Relaxed surfaces of CuAg15Cd8Ge8Se32 (P-4)

Miller indices refer to the conventional cell with roughly a = 11.7 Å, c = 12.0 Å. A slab's termination, or an adsorbate's site, needn't be the most stable one. Unless it was free, the lattice is the bulk crystal's, which may come from another functional.

A (001) slab (15 Ag, 8 Cd, 1 Cu, 8 Ge and 32 Se atoms), relaxed in r2SCAN with the first 24 atoms held:
64
Lattice="11.786 0 0 0 11.786 0 0 0 26.5015" pbc="T T F"
Se 4.293 4.55 11.649
Se 7.493 7.236 11.649
Se 7.481 1.356 11.674
Se 10.153 4.533 11.695
Se 1.633 7.253 11.695
Se 4.305 10.43 11.674
Se 1.504 1.236 11.797
Se 10.282 10.55 11.797
Ag 2.904 2.954 13.188
Ag 0 5.893 13.224
Ag 8.882 8.832 13.188
Cu 0 0 13.251
Ag 5.893 0 13.277
Ag 8.832 2.904 13.313
Ag 5.893 5.893 13.251
Ag 2.954 8.882 13.313
Se 10.55 1.504 14.705
Se 1.236 10.282 14.705
Se 4.533 1.633 14.807
Se 1.356 4.305 14.828
Se 10.43 7.481 14.828
Se 7.253 10.153 14.807
Se 7.236 4.293 14.853
Se 4.55 7.493 14.853
Ag 7.615 1.817 8.139
Ag 0.013 11.669 8.347
Ag 5.815 5.899 8.375
Se 7.733 4.443 8.649
Ag 5.76 11.662 8.601
Se 1.671 4.576 8.705
Se 10.142 7.27 8.72
Se 3.997 7.463 8.729
Se 3.94 1.517 8.795
Se 1.859 10.162 8.803
Se 7.813 10.323 8.773
Se 10.115 1.55 8.902
Cd 5.836 3.003 10.169
Ge 2.877 5.884 10.182
Ge 8.968 5.966 10.209
Cd 11.73 8.746 10.215
Cd 5.88 8.779 10.16
Ge 8.913 0.019 10.342
Cd 0.214 3.158 10.315
Ge 2.868 11.739 10.294
Ge 11.774 2.869 16.219
Ge 11.717 8.953 16.169
Cd 2.946 0.013 16.254
Cd 8.794 0.098 16.275
Ge 5.984 2.868 16.311
Cd 3.121 5.729 16.271
Ge 5.903 8.858 16.279
Cd 8.791 5.866 16.353
Se 1.343 7.517 17.562
Se 1.108 1.379 17.734
Se 10.122 3.848 17.679
Se 10.673 10.412 17.723
Se 4.924 10.542 17.699
Se 7.24 1.588 17.77
Se 4.869 4.42 17.807
Se 6.961 7.314 17.788
Ag 2.973 2.912 18.07
Ag 11.503 5.789 18.148
Ag 8.847 8.833 18.067
Ag 3.032 9.134 18.256

A (001) slab (15 Ag, 8 Cd, 1 Cu, 8 Ge and 32 Se atoms), relaxed in r2SCAN with the first 32 atoms held:
64
Lattice="11.786 0 0 0 11.786 0 0 0 24.9952" pbc="T T F"
Cd 5.896 2.948 10.279
Ge 2.935 5.901 10.296
Ge 8.851 5.885 10.296
Cd 5.89 8.838 10.279
Ge 8.88 0.022 10.356
Cd 0.018 2.933 10.382
Cd 11.768 8.853 10.382
Ge 2.906 11.764 10.356
Se 7.481 1.356 11.743
Se 4.293 4.55 11.718
Se 7.493 7.236 11.718
Se 4.305 10.43 11.743
Se 10.153 4.533 11.765
Se 1.633 7.253 11.765
Se 1.504 1.236 11.867
Se 10.282 10.55 11.867
Cu 0 0 13.32
Ag 5.893 0 13.347
Ag 2.904 2.954 13.258
Ag 0 5.893 13.294
Ag 5.893 5.893 13.32
Ag 8.882 8.832 13.258
Ag 8.832 2.904 13.383
Ag 2.954 8.882 13.383
Se 10.55 1.504 14.774
Se 1.236 10.282 14.774
Se 4.533 1.633 14.876
Se 1.356 4.305 14.898
Se 7.236 4.293 14.923
Se 4.55 7.493 14.923
Se 10.43 7.481 14.898
Se 7.253 10.153 14.876
Ag 0 0 6.274
Ag 1.361 1.771 7.803
Ag 10.425 10.015 7.803
Ag 10.199 3.551 7.934
Ag 1.587 8.235 7.934
Ag 0 5.893 8.232
Ag 5.893 5.893 8.268
Ag 5.893 0 8.459
Se 10.32 1.102 8.714
Se 1.781 4.314 8.711
Se 7.737 4.342 8.738
Se 4.049 7.444 8.738
Se 10.005 7.472 8.711
Se 1.466 10.684 8.714
Se 4.028 1.548 8.827
Se 7.758 10.238 8.827
Ge 0.01 2.903 16.333
Ge 11.776 8.883 16.333
Cd 2.933 0 16.388
Cd 8.853 0 16.388
Ge 5.873 2.945 16.39
Ge 5.913 8.841 16.39
Cd 2.949 5.888 16.49
Cd 8.837 5.898 16.49
Se 10.351 4.086 17.728
Se 1.435 7.7 17.728
Se 1.282 1.56 17.759
Se 7.216 1.593 17.751
Se 4.546 4.225 17.817
Se 7.241 7.561 17.817
Se 4.57 10.193 17.751
Se 10.504 10.226 17.759

A (101) slab (30 Ag, 16 Cd, 2 Cu, 16 Ge and 64 Se atoms), relaxed in r2SCAN with the first 63 atoms held:
128
Lattice="11.786 0 0 0 16.8752 0 0 0 29.5011" pbc="T T F"
Se 4.533 8.671 11.479
Ag 2.949 2.311 11.595
Ag 8.894 2.253 11.62
Se 10.55 8.653 11.643
Ag 8.832 10.627 11.613
Se 10.153 12.923 11.577
Se 4.293 12.968 11.598
Ge 2.935 14.929 11.624
Ge 8.851 14.918 11.635
Se 4.271 0.03 11.676
Cd 2.933 6.528 11.696
Cd 8.853 6.553 11.67
Ag 2.904 10.752 11.664
Se 10.229 16.866 11.654
Se 4.553 4.385 11.754
Se 10.429 4.381 11.774
Se 1.557 14.995 13.571
Se 7.515 15.018 13.609
Ag 5.893 0.206 13.735
Se 1.346 2.53 13.681
Se 7.244 2.458 13.667
Ge 5.901 4.429 13.724
Ge 11.764 4.493 13.744
Cu 0 8.644 13.735
Ag 5.893 8.625 13.716
Cd 0.018 12.795 13.688
Cd 5.896 12.879 13.749
Ag 0 0.264 13.792
Se 7.253 6.389 13.817
Se 1.236 6.553 13.796
Se 1.504 10.547 13.866
Se 7.481 10.719 13.866
Se 10.282 8.821 15.635
Se 4.55 4.498 15.689
Se 10.43 4.508 15.715
Cd 2.948 2.349 15.831
Cd 8.838 2.353 15.826
Ag 2.954 6.571 15.769
Se 4.305 8.825 15.807
Ge 2.906 10.75 15.821
Ge 8.88 10.78 15.79
Ag 2.892 15.016 15.833
Ag 8.882 6.625 15.893
Se 4.231 12.742 15.854
Se 10.212 12.755 15.851
Ag 8.837 14.994 15.891
Se 4.542 0.192 15.988
Se 10.44 0.208 16.06
Se 1.574 10.859 17.793
Se 7.555 10.862 17.78
Cd 11.768 8.698 17.886
Ag 5.893 12.907 17.895
Ge 0.022 0.32 18.02
Ge 5.885 0.298 17.957
Se 1.356 2.29 17.987
Se 7.236 2.264 17.979
Ag 0 4.547 17.971
Ag 5.893 4.528 17.953
Cd 5.89 8.761 17.969
Ag 0 12.965 17.953
Se 1.357 15.223 17.957
Se 7.233 15.203 17.961
Se 1.633 6.591 18.066
Se 4.501 12.733 6.799
Se 10.378 12.738 6.798
Se 4.203 4.12 7.081
Se 10.103 4.103 7.092
Se 4.431 0.324 7.376
Se 10.281 0.304 7.364
Se 4.733 8.541 7.502
Se 10.6 8.543 7.606
Ag 3.547 14.785 7.902
Ag 9.392 14.763 7.919
Ge 3.345 2.239 8.049
Cd 3.329 10.802 7.956
Cd 9.213 10.823 7.982
Ge 9.227 2.228 8.057
Ag 9.33 6.35 8.084
Ag 3.43 6.384 8.056
Ag 5.44 12.812 9.186
Ag 11.33 12.818 9.183
Ag 5.574 4.486 9.272
Ag 11.453 4.486 9.302
Se 1.463 2.347 9.39
Se 7.37 2.358 9.429
Ge 5.924 8.586 9.52
Cd 0.082 16.827 9.529
Se 1.325 6.549 9.56
Se 7.211 6.563 9.565
Ge 0.062 8.589 9.589
Se 1.253 10.65 9.605
Se 7.128 10.638 9.616
Cd 5.962 16.854 9.588
Se 1.596 14.699 9.658
Se 7.466 14.718 9.696
Se 7.485 6.615 18.112
Se 4.552 0.525 19.921
Se 10.489 0.555 20.008
Se 4.18 4.576 19.986
Se 10.055 4.595 19.954
Se 10.184 8.686 20.034
Cd 3.044 15.27 20.046
Ge 2.962 6.628 20.067
Ge 8.885 6.665 20.068
Se 4.237 8.667 20.082
Se 10.274 12.937 20.148
Cd 8.907 15.328 20.054
Se 4.431 12.888 20.152
Ag 2.609 10.755 20.257
Ag 8.537 10.758 20.28
Ag 2.521 2.379 20.391
Ag 8.379 2.423 20.394
Ag 0.538 8.914 21.542
Ag 6.379 8.86 21.531
Ge 6.288 13.011 21.53
Ge 0.378 13.12 21.479
Cu 0.492 0.351 21.577
Cd 0.366 4.33 21.584
Cd 6.279 4.443 21.615
Ag 6.497 0.455 21.687
Se 1.707 6.636 22.051
Se 7.683 6.702 22.081
Se 7.352 14.92 22.25
Se 1.365 15.126 22.172
Se 1.274 11.244 22.448
Se 7.166 11.127 22.474
Se 1.335 2.215 22.651
Se 7.439 2.513 22.784

A (201) slab (30 Ag, 16 Cd, 2 Cu, 16 Ge and 64 Se atoms), relaxed in r2SCAN with the first 40 atoms held:
128
Lattice="11.786 0 0 0 26.8767 0 0 0 25.0915" pbc="T T F"
Ag 5.893 2.843 11.22
Ag 2.954 9.525 11.154
Ag 5.893 16.208 11.184
Ag 0 16.281 11.22
Ag 8.832 22.925 11.231
Ag 2.904 23.06 11.24
Ag 0 2.916 11.256
Ag 8.882 9.615 11.254
Se 1.557 0.811 11.719
Se 7.515 0.845 11.748
Se 4.55 7.532 11.727
Se 10.43 7.549 11.749
Se 1.574 14.232 11.73
Se 7.555 14.23 11.716
Se 4.533 21.026 11.718
Se 10.55 21.061 11.879
Cd 2.948 5.535 12.537
Cd 8.838 5.538 12.531
Cd 11.768 12.209 12.496
Cd 0.018 25.635 12.52
Cd 5.89 12.295 12.555
Cd 2.933 19.06 12.595
Cd 8.853 19.075 12.563
Cd 5.896 25.735 12.552
Se 1.633 10.265 13.328
Se 4.553 17.043 13.324
Se 10.429 17.046 13.344
Se 7.481 23.72 13.341
Se 4.542 3.537 13.363
Se 10.44 3.575 13.427
Se 7.493 10.299 13.363
Se 1.504 23.557 13.394
Ag 2.949 15.024 13.824
Ag 2.892 1.541 13.86
Ag 8.837 1.538 13.922
Ag 0 8.294 13.879
Ag 5.893 8.27 13.868
Ag 8.894 14.977 13.865
Cu 0 21.708 13.868
Ag 5.893 21.684 13.856
Se 4.681 6.305 7.873
Se 10.916 6.347 7.873
Se 7.975 13.026 7.852
Se 5.018 19.689 7.917
Se 7.627 26.449 7.893
Se 2.066 26.461 7.891
Se 1.672 12.71 7.984
Se 10.531 19.758 7.996
Cd 0.206 1.035 8.73
Cd 9.044 7.786 8.686
Cd 6.118 14.436 8.778
Cd 3.162 21.144 8.764
Ag 9.194 4.81 8.941
Ag 6.244 11.5 8.927
Ag 3.291 18.176 9.019
Ag 0.318 24.958 8.963
Ag 3.639 4.297 9.065
Se 1.434 8.875 9.146
Se 10.475 15.365 9.127
Ag 6.606 24.43 9.082
Se 4.528 1.935 9.17
Cu 0.587 11.024 9.184
Ag 9.533 17.71 9.153
Se 7.495 22.06 9.16
Se 3.962 15.579 9.282
Se 1.087 22.395 9.316
Se 9.918 2.243 9.364
Se 6.974 8.958 9.379
Ge 8.682 0.159 9.799
Ge 5.736 6.876 9.782
Ge 2.756 13.501 9.814
Ge 9.16 13.623 9.903
Ge 11.637 20.351 9.868
Ge 3.201 0.21 9.965
Ge 0.244 7.013 9.954
Ge 6.156 20.351 9.972
Se 10.364 11.565 10.336
Se 1.444 4.978 10.414
Se 4.4 25.075 10.446
Se 7.209 5.048 10.488
Se 4.295 11.745 10.523
Se 7.338 18.342 10.506
Se 10.123 25.181 10.503
Se 1.316 18.51 10.558
Se 10.23 26.285 14.54
Se 1.382 6.08 14.594
Se 7.243 6.117 14.575
Se 10.239 12.767 14.563
Se 4.3 12.897 14.582
Se 7.243 19.511 14.618
Se 1.268 19.75 14.552
Se 4.249 26.178 14.577
Ge 3.107 10.888 15.138
Ge 0.153 17.678 15.125
Ge 9.058 24.268 15.089
Ge 6.046 4.121 15.16
Ge 11.749 4.225 15.323
Ge 8.79 10.919 15.281
Ge 5.819 17.627 15.268
Ge 2.844 24.276 15.281
Se 9.897 8.785 15.726
Se 6.967 15.513 15.691
Se 4.041 22.208 15.742
Se 10.473 22.523 15.731
Se 1.069 2.082 15.76
Ag 0.572 13.67 15.821
Ag 6.411 0.019 15.852
Ag 3.501 6.878 15.879
Se 4.503 9.213 15.942
Se 1.572 16.003 15.888
Ag 9.342 20.256 15.931
Se 7.381 2.393 15.963
Ag 9.11 5.961 16.221
Ag 6.182 12.714 16.21
Ag 3.175 19.464 16.162
Ag 0.298 26.15 16.206
Cd 5.979 23.641 16.341
Cd 0.063 10.166 16.393
Cd 8.917 16.883 16.386
Cd 3.016 3.441 16.463
Se 4.872 4.952 17.102
Se 1.891 11.704 17.056
Se 10.759 18.376 17.117
Se 7.903 25.035 17.065
Se 8.017 11.54 17.346
Se 4.948 18.191 17.306
Se 2.063 24.88 17.349
Se 10.959 4.837 17.385

A (102) slab (30 Ag, 16 Cd, 2 Cu, 16 Ge and 64 Se atoms), relaxed in r2SCAN with the first 42 atoms held:
128
Lattice="11.786 0 0 0 26.4859 0 0 0 25.1506" pbc="T T F"
Se 1.574 6.315 11.032
Se 7.555 6.322 11.02
Se 7.253 19.341 11.214
Se 1.236 19.502 11.245
Se 10.153 26.247 11.171
Se 4.293 26.283 11.205
Se 4.542 12.775 11.298
Se 10.44 12.767 11.371
Ag 5.893 8.223 11.781
Cd 2.948 14.869 11.835
Cd 8.838 14.875 11.832
Ag 5.893 21.492 11.83
Ge 2.935 1.648 11.854
Ge 8.851 1.634 11.861
Ag 0 8.261 11.854
Cu 0 21.504 11.854
Se 4.55 16.952 12.385
Se 10.43 16.953 12.413
Se 4.271 3.505 12.533
Se 10.229 3.475 12.499
Se 1.357 10.399 12.576
Se 7.233 10.379 12.574
Se 1.504 23.267 12.584
Se 7.481 23.43 12.639
Ag 2.954 18.891 13.122
Cd 0.018 25.454 13.131
Ag 8.894 5.63 13.188
Ag 2.949 5.693 13.183
Ge 5.885 12.248 13.198
Cd 5.896 25.515 13.216
Ge 0.022 12.249 13.265
Ag 8.882 18.903 13.256
Se 1.557 1.091 13.721
Se 10.282 21.067 13.711
Se 7.515 1.101 13.765
Se 7.236 14.105 13.844
Se 1.356 14.127 13.861
Se 4.305 21.016 13.875
Se 4.553 7.608 13.994
Se 10.429 7.598 14.012
Ge 2.906 22.836 14.502
Ge 8.88 22.875 14.482
Se 1.683 7.334 7.238
Se 7.588 7.298 7.239
Se 7.299 20.734 7.317
Se 1.738 11.635 7.832
Se 7.662 11.566 7.824
Ge 11.024 23.653 7.973
Se 1.487 24.404 8.088
Se 7.299 24.516 8.064
Se 4.57 5.305 8.31
Se 10.506 5.287 8.264
Cd 0.506 9.412 8.279
Cd 6.395 9.364 8.29
Ge 6.394 22.456 8.443
Se 10.784 18.249 8.521
Se 4.865 18.164 8.558
Ag 3.013 3.485 8.784
Ag 8.934 3.507 8.819
Ag 8.932 16.669 8.85
Ag 2.995 16.616 8.908
Ge 2.963 6.928 9.099
Ge 8.917 6.926 9.072
Cd 9.036 20.167 9.284
Ag 0.247 26.128 9.426
Ag 0.318 12.616 9.541
Ag 6.228 12.591 9.492
Ag 6.315 26.216 9.609
Se 4.447 22.404 9.74
Se 4.233 8.841 9.844
Se 10.162 8.84 9.847
Se 7.074 15.396 9.841
Se 1.101 15.426 9.901
Cd 3.493 19.927 9.93
Se 1.459 2.001 9.966
Se 7.343 2.105 10.048
Se 10.549 22.241 9.962
Ag 2.593 10.933 10.207
Ag 8.498 10.916 10.222
Ag 8.695 24.128 10.325
Cd 11.749 4.299 10.401
Cd 5.789 4.402 10.488
Ge 6.009 17.428 10.533
Ge 0.045 17.499 10.538
Ag 2.55 24.406 10.455
Cd 2.846 9.534 14.634
Ag 5.438 2.677 14.74
Cd 8.714 9.527 14.657
Ag 5.619 16.032 14.683
Ag 11.568 16.096 14.699
Ag 11.297 2.863 14.863
Se 7.08 4.941 15.038
Se 1.253 4.983 15.114
Se 4.422 11.827 15.067
Se 3.994 24.934 15.072
Se 10.399 11.736 15.161
Se 10.392 24.53 15.223
Ag 9.353 0.36 15.313
Se 7.404 18.079 15.295
Se 1.485 18.223 15.269
Ag 9.246 14.124 15.465
Ag 3.355 14.206 15.496
Cd 0.062 20.604 15.847
Ge 0.044 6.907 15.902
Ge 5.893 6.879 15.916
Cd 6.026 20.396 15.896
Cu 0.061 10.282 16.084
Ag 5.909 23.768 16.079
Ag 2.54 0.831 16.188
Ag 5.977 10.319 16.234
Cd 9.363 4.6 16.313
Se 7.804 22.256 16.53
Se 1.745 22.509 16.54
Cd 3.444 4.298 16.647
Ge 9.309 17.929 16.61
Ge 3.336 18.017 16.635
Se 1.472 8.677 16.748
Se 7.494 8.48 16.784
Ag 0.835 24.965 16.837
Se 4.603 2.05 17.036
Se 10.254 15.872 16.974
Se 4.329 15.979 16.985
Se 10.328 1.864 17.061
Se 4.532 6.428 17.703
Se 10.589 6.309 17.761
Se 10.221 19.636 17.751
Se 4.242 19.727 17.779
Se 0.56 0.781 17.878
